Relaxed structures: F-43m AlSb(110) on Fm-3m SrO(100)

3 cells of AlSb(110) on 6 of SrO(100), with [1-1-2] along [011]; the film is strained by +2.3% and −3.6% in the plane and +0.7% along its normal. The learned potential PET-MAD placed the film on the substrate, for up to three pairs of terminations. DFT then relaxed up to 6 Å on each side of the interface, with the rest of the substrate held and the rest of the film rigid, and the same atoms of each slab alone.

The interface (33 Al, 42 O, 33 Sb and 42 Sr atoms), relaxed in r2SCAN+rVV10:
150
Lattice="7.2816 0 0 0 10.9224 0 0 0 53.76" pbc="T T F"
Sr 0 0 6.636
Sr 3.64 0 6.636
Sr 0 3.641 6.636
Sr 3.64 3.641 6.636
Sr 0 7.282 6.636
Sr 3.64 7.282 6.636
O 1.819 1.816 6.707
O 5.46 1.816 6.707
O 1.819 5.457 6.707
O 5.46 5.457 6.707
O 1.819 9.098 6.707
O 5.46 9.098 6.707
O 3.639 0.001 9.188
O 7.28 0.001 9.188
Sr 1.821 1.822 9.187
Sr 5.462 1.822 9.187
O 3.639 3.642 9.188
O 7.28 3.642 9.188
Sr 1.821 5.463 9.187
Sr 5.462 5.463 9.187
O 3.639 7.283 9.188
O 7.28 7.283 9.188
Sr 1.821 9.104 9.187
Sr 5.462 9.104 9.187
Sr 0 0 11.768
Sr 3.641 0 11.768
O 1.82 1.82 11.768
O 5.461 1.82 11.768
Sr 0 3.641 11.768
Sr 3.641 3.641 11.768
O 1.82 5.461 11.768
O 5.461 5.461 11.768
Sr 0 7.282 11.768
Sr 3.641 7.282 11.768
O 1.82 9.102 11.768
O 5.461 9.102 11.768
O 0 0 14.342
O 3.641 0 14.342
Sr 1.82 1.82 14.342
Sr 5.461 1.82 14.342
O 0 3.641 14.342
O 3.641 3.641 14.342
Sr 1.82 5.461 14.342
Sr 5.461 5.461 14.342
O 0 7.282 14.342
O 3.641 7.282 14.342
Sr 1.82 9.102 14.342
Sr 5.461 9.102 14.342
Sr 0 0 16.917
Sr 3.641 0 16.917
O 1.82 1.82 16.917
O 5.461 1.82 16.917
Sr 0 3.641 16.917
Sr 3.641 3.641 16.917
O 1.82 5.461 16.917
O 5.461 5.461 16.917
Sr 0 7.282 16.917
Sr 3.641 7.282 16.917
O 1.82 9.102 16.917
O 5.461 9.102 16.917
Sr 1.814 5.466 19.401
Sr 5.438 9.094 19.422
Sr 1.822 1.819 19.485
Sr 5.456 1.809 19.503
O 0.072 3.673 19.492
O 3.599 3.677 19.524
Sr 5.512 5.463 19.476
O 0.008 7.286 19.524
O 3.644 7.268 19.546
Sr 1.812 9.11 19.516
O 3.688 10.89 19.506
O 7.202 10.867 19.506
O 1.683 1.782 21.845
O 5.581 5.426 21.798
O 5.484 1.83 21.946
O 1.811 8.972 21.871
Sr 7.23 0.044 22.048
Sr 3.817 3.613 22.059
Sr 3.642 7.314 22.132
Sr 7.264 3.561 22.274
Sr 3.422 0.1 22.396
Sr 0.06 7.21 22.378
O 5.172 9.147 22.909
O 1.968 5.538 23.016
Al 2.559 5.276 24.697
Al 5.395 8.841 24.666
Sb 5.181 6.112 24.906
Sb 2.771 2.553 24.976
Sb 0.592 9.786 25.022
Al 0.568 1.391 25.668
Sb 4.061 9.827 26.946
Sb 1.483 6.196 27.021
Al 3.848 1.582 27.204
Al 6.239 5.405 27.187
Al 1.609 8.865 27.25
Sb 6.249 2.686 27.254
Al 2.648 5.284 29.28
Al 5.119 8.96 29.276
Al 0.252 1.625 29.369
Sb 2.703 2.587 29.371
Sb 5.103 6.269 29.398
Sb 0.327 9.857 29.352
Al 3.898 1.631 31.536
Sb 6.359 2.579 31.535
Al 6.325 5.271 31.536
Sb 1.504 6.22 31.535
Al 1.471 8.912 31.536
Sb 3.931 9.861 31.535
Al 0.258 1.631 33.731
Sb 2.718 2.579 33.731
Al 2.685 5.271 33.731
Sb 5.145 6.22 33.731
Al 5.112 8.912 33.731
Sb 0.291 9.861 33.731
Al 3.898 1.631 35.927
Sb 6.359 2.579 35.927
Al 6.325 5.271 35.927
Sb 1.504 6.22 35.927
Al 1.471 8.912 35.927
Sb 3.931 9.861 35.927
Al 0.258 1.631 38.123
Sb 2.718 2.579 38.123
Al 2.685 5.271 38.123
Sb 5.145 6.22 38.123
Al 5.112 8.912 38.123
Sb 0.291 9.861 38.123
Al 3.898 1.631 40.318
Sb 6.359 2.579 40.318
Al 6.325 5.271 40.318
Sb 1.504 6.22 40.318
Al 1.471 8.912 40.318
Sb 3.931 9.861 40.318
Al 0.267 1.612 42.489
Sb 2.736 2.559 42.534
Al 2.695 5.253 42.489
Sb 5.164 6.2 42.534
Al 5.122 8.894 42.489
Sb 0.309 9.84 42.534
Sb 6.343 2.581 44.662
Sb 1.489 6.222 44.662
Sb 3.916 9.863 44.662
Al 3.87 1.638 44.802
Al 6.298 5.279 44.802
Al 1.443 8.92 44.802
Al 0.672 1.363 46.35
Al 3.099 5.003 46.35
Al 5.526 8.644 46.35
Sb 2.907 2.483 47.155
Sb 5.334 6.123 47.155
Sb 0.48 9.764 47.155

The strained slab of F-43m AlSb(110) alone (33 Al and 33 Sb atoms), relaxed in r2SCAN+rVV10:
66
Lattice="7.2816 0 0 0 10.9224 0 0 0 35.84" pbc="T T F"
Sb 2.909 2.469 6.692
Sb 5.336 6.11 6.692
Sb 0.481 9.751 6.692
Al 0.673 1.349 7.497
Al 3.101 4.99 7.497
Al 5.528 8.631 7.497
Al 3.873 1.625 9.044
Al 6.301 5.265 9.044
Al 1.446 8.906 9.044
Sb 6.347 2.568 9.186
Sb 1.493 6.209 9.186
Sb 3.92 9.85 9.186
Sb 2.74 2.544 11.313
Sb 5.168 6.185 11.313
Sb 0.313 9.826 11.313
Al 0.272 1.597 11.358
Al 2.699 5.238 11.358
Al 5.126 8.879 11.358
Al 3.902 1.617 13.528
Sb 6.362 2.565 13.528
Al 6.329 5.257 13.528
Sb 1.508 6.206 13.528
Al 1.475 8.898 13.528
Sb 3.935 9.847 13.528
Al 0.261 1.617 15.724
Sb 2.721 2.565 15.724
Al 2.688 5.257 15.724
Sb 5.149 6.206 15.724
Al 5.116 8.898 15.724
Sb 0.294 9.847 15.724
Al 3.902 1.617 17.92
Sb 6.362 2.565 17.92
Al 6.329 5.257 17.92
Sb 1.508 6.206 17.92
Al 1.475 8.898 17.92
Sb 3.935 9.847 17.92
Al 0.261 1.617 20.116
Sb 2.721 2.565 20.115
Al 2.688 5.257 20.116
Sb 5.149 6.206 20.115
Al 5.116 8.898 20.116
Sb 0.294 9.847 20.115
Al 3.902 1.617 22.311
Sb 6.362 2.565 22.311
Al 6.329 5.257 22.311
Sb 1.508 6.206 22.311
Al 1.475 8.898 22.311
Sb 3.935 9.847 22.311
Al 0.271 1.598 24.482
Sb 2.74 2.545 24.527
Al 2.698 5.239 24.482
Sb 5.167 6.186 24.527
Al 5.125 8.88 24.482
Sb 0.313 9.826 24.527
Sb 6.347 2.567 26.655
Sb 1.492 6.208 26.655
Sb 3.92 9.849 26.655
Al 3.874 1.624 26.795
Al 6.301 5.265 26.795
Al 1.447 8.905 26.795
Al 0.675 1.348 28.343
Al 3.103 4.989 28.343
Al 5.53 8.63 28.343
Sb 2.911 2.469 29.148
Sb 5.338 6.109 29.148
Sb 0.484 9.75 29.148
